Relaxed surfaces of CuNbO3 (R-3c)

Miller indices refer to the conventional cell with roughly a = 5.2 Å, c = 13.7 Å. A slab's termination, or an adsorbate's site, needn't be the most stable one. Unless it was free, the lattice is the bulk crystal's, which may come from another functional.

A (10-11) slab (6 Cu, 6 Nb and 18 O atoms), relaxed in r2SCAN with the first 13 atoms held:
30
Lattice="5.1793 0 0 -2.5896 4.9735 0 0 0 27.1039" pbc="T T F"
O 1.603 2.094 11.158
O 0.617 4.741 11.668
Cu 2.59 4.741 11.668
O -0.986 2.415 12.178
Nb 2.59 1.348 12.737
O 0.986 0.281 13.297
Cu 0 2.929 13.807
O 1.972 2.929 13.807
O 3.576 0.603 14.317
Nb 2.59 4.509 14.876
O -0.986 3.442 15.436
O 0.617 1.116 15.946
Cu 2.59 1.116 15.946
Cu -0.207 2.47 7.34
O -1.786 3.435 7.426
O 1.126 1.204 7.651
Cu 2.798 1.511 8.495
Nb -2.411 4.753 8.517
O 0.993 3.924 8.965
O -0.764 1.661 9.549
O -1.539 4.296 10.108
Nb 0.108 3.065 10.501
O 1.532 3.851 16.5
Nb 0.097 2.721 16.951
O 3.657 1.551 17.453
O -0.973 4.066 18.181
Nb 2.448 0.766 18.656
O 1.136 2.161 18.66
Cu 2.499 4.363 18.987
O 3.67 0.274 19.889

A (11-23) slab (20 Cu, 20 Nb and 60 O atoms), relaxed in r2SCAN with the first 38 atoms held:
100
Lattice="5.6073 0 0 -0.8234 17.2919 0 0 0 26.1978" pbc="T T F"
Cu 3.009 3.821 11.394
Cu -0.206 12.467 11.394
O 0.206 4.376 11.665
O 1.117 7.669 11.665
O 2.598 13.022 11.665
O 3.509 16.314 11.665
O 3.92 8.223 11.936
O 0.705 16.869 11.936
Nb 3.215 0.662 11.962
O 4.902 1.746 11.989
Nb 0 9.308 11.962
O 1.687 10.392 11.989
O 2.099 2.301 12.26
O 3.009 5.594 12.26
O 4.49 10.947 12.26
O -0.206 14.24 12.26
Cu 0.206 6.148 12.531
Cu 2.598 14.794 12.531
Nb 0.412 2.989 13.099
Nb 2.804 11.635 13.099
Cu 3.009 8.475 13.667
Cu -0.206 17.121 13.667
O 3.421 0.384 13.938
O 4.332 3.676 13.938
O 0.206 9.03 13.938
O 1.117 12.322 13.938
O 1.528 4.231 14.209
Nb 3.215 5.316 14.235
O 3.92 12.877 14.209
Nb 0 13.962 14.235
O 4.902 6.4 14.262
O 1.687 15.046 14.262
O 0.618 1.602 14.533
O 2.099 6.955 14.533
O 3.009 10.247 14.533
O 4.49 15.601 14.533
Cu 3.421 2.156 14.804
Cu 0.206 10.802 14.804
O -0.717 16.049 6.588
Cu 0.695 14.963 7.094
Cu 3.471 14.997 7.073
O -0.1 10.942 7.186
O 1.732 1.214 7.293
O 4.35 1.553 7.493
Nb 0.17 0.347 7.639
O 2.103 14.002 7.738
O 5.007 4.945 7.868
Cu 3.211 5.346 8.278
Nb 2.916 2.13 8.737
Nb -0.5 11.158 8.838
O 3.267 11.792 9.078
O 1.209 3.009 9.211
Cu 2.62 10.096 9.345
O -0.585 17.133 9.423
Nb 0.129 4.698 9.51
O 1.787 5.701 9.475
Cu -0.224 7.79 9.482
O 2.589 8.31 9.462
O 0.676 12.407 9.643
Nb 2.396 13.579 9.632
O 3.969 3.374 9.694
O 4.096 14.441 9.739
O 3.016 0.785 9.939
O -0.01 9.594 9.889
O 4.55 6.241 10.107
O 1.236 15.014 10.076
Cu 0.245 1.693 10.307
Nb 2.82 7.066 10.778
Nb -0.416 15.608 10.893
Nb 0.416 7.661 15.305
Nb 2.788 16.203 15.42
Cu 0.578 4.284 15.891
O 4.371 8.256 16.121
O 1.058 17.028 16.091
O 3.415 5.192 16.259
O 0.01 13.675 16.309
O 2.462 2.603 16.504
O 1.511 8.828 16.459
Nb 3.211 9.69 16.566
O 4.932 10.862 16.555
O 4.643 0.276 16.722
Nb 0.695 1.279 16.688
O 3.018 14.959 16.736
Cu 0.224 15.479 16.716
O 0.585 6.136 16.775
Cu 2.987 13.173 16.853
O 5.221 2.968 16.987
O 2.341 11.478 17.12
Nb 0.5 12.112 17.36
Nb 3.514 3.847 17.461
Cu 3.22 0.632 17.92
O 1.424 1.033 18.33
O 3.504 9.267 18.46
Nb 0.653 5.63 18.559
O 2.081 4.425 18.705
O 4.699 4.763 18.904
O 0.1 12.327 19.012
Cu 2.136 8.272 19.125
Cu 4.912 8.306 19.104
O 0.717 7.221 19.61

A (01-18) slab (14 Cu, 14 Nb and 42 O atoms), relaxed in r2SCAN with the first 26 atoms held:
70
Lattice="5.1793 0 0 0 12.8672 0 0 0 25.9605" pbc="T T F"
Nb 0 2.623 11.327
Cu 0 5.84 11.327
O 3.207 5.84 11.327
Nb 0 9.057 11.327
Cu 0 12.273 11.327
O 1.972 12.273 11.327
O 0.986 4.252 11.956
O 4.193 10.685 11.956
O 3.576 3.258 12.351
O 1.603 9.692 12.351
O 0.617 1.67 12.98
Cu 2.59 1.67 12.98
Nb 2.59 4.887 12.98
Cu 2.59 8.104 12.98
O 4.562 8.104 12.98
Nb 2.59 11.321 12.98
O 3.576 0.082 13.61
O 1.603 6.516 13.61
O 4.193 5.522 14.004
O 0.986 11.956 14.004
Nb 0 0.718 14.634
Cu 0 3.934 14.634
O 1.972 3.934 14.634
Nb 0 7.151 14.634
Cu 0 10.368 14.634
O 3.207 10.368 14.634
O 0.047 3.515 7.08
O 5.133 9.949 7.08
Cu 0.157 1.664 7.671
Cu 5.022 8.098 7.671
O 3.384 1.385 8.145
O 1.796 7.818 8.145
O 4.272 6.379 8.32
O 0.907 12.813 8.32
Nb 0.005 4.676 8.427
Nb 5.174 11.109 8.427
O 1.824 5.187 8.754
O 3.355 11.62 8.754
Nb 2.625 0.531 9.492
Nb 2.554 6.964 9.492
Cu 2.295 3.588 9.577
Cu 2.884 10.022 9.577
O 4.332 3.642 9.776
O 0.847 10.075 9.776
O 1.568 2.003 10.28
O 3.611 8.436 10.28
O 4.196 0.991 10.694
O 0.983 7.424 10.694
O 4.196 2.35 15.267
O 0.983 8.783 15.267
O 1.568 1.338 15.681
O 3.611 7.772 15.681
O 0.847 6.132 16.185
O 4.332 12.566 16.185
Cu 2.884 6.186 16.383
Cu 2.295 12.619 16.383
Nb 2.625 2.81 16.468
Nb 2.554 9.243 16.468
O 3.355 4.587 17.206
O 1.824 11.021 17.206
Nb 5.174 5.098 17.533
Nb 0.005 11.532 17.533
O 0.907 3.395 17.64
O 4.272 9.829 17.64
O 3.384 1.956 17.816
O 1.796 8.389 17.816
Cu 0.157 1.676 18.29
Cu 5.022 8.11 18.29
O 5.133 6.259 18.881
O 0.047 12.693 18.881
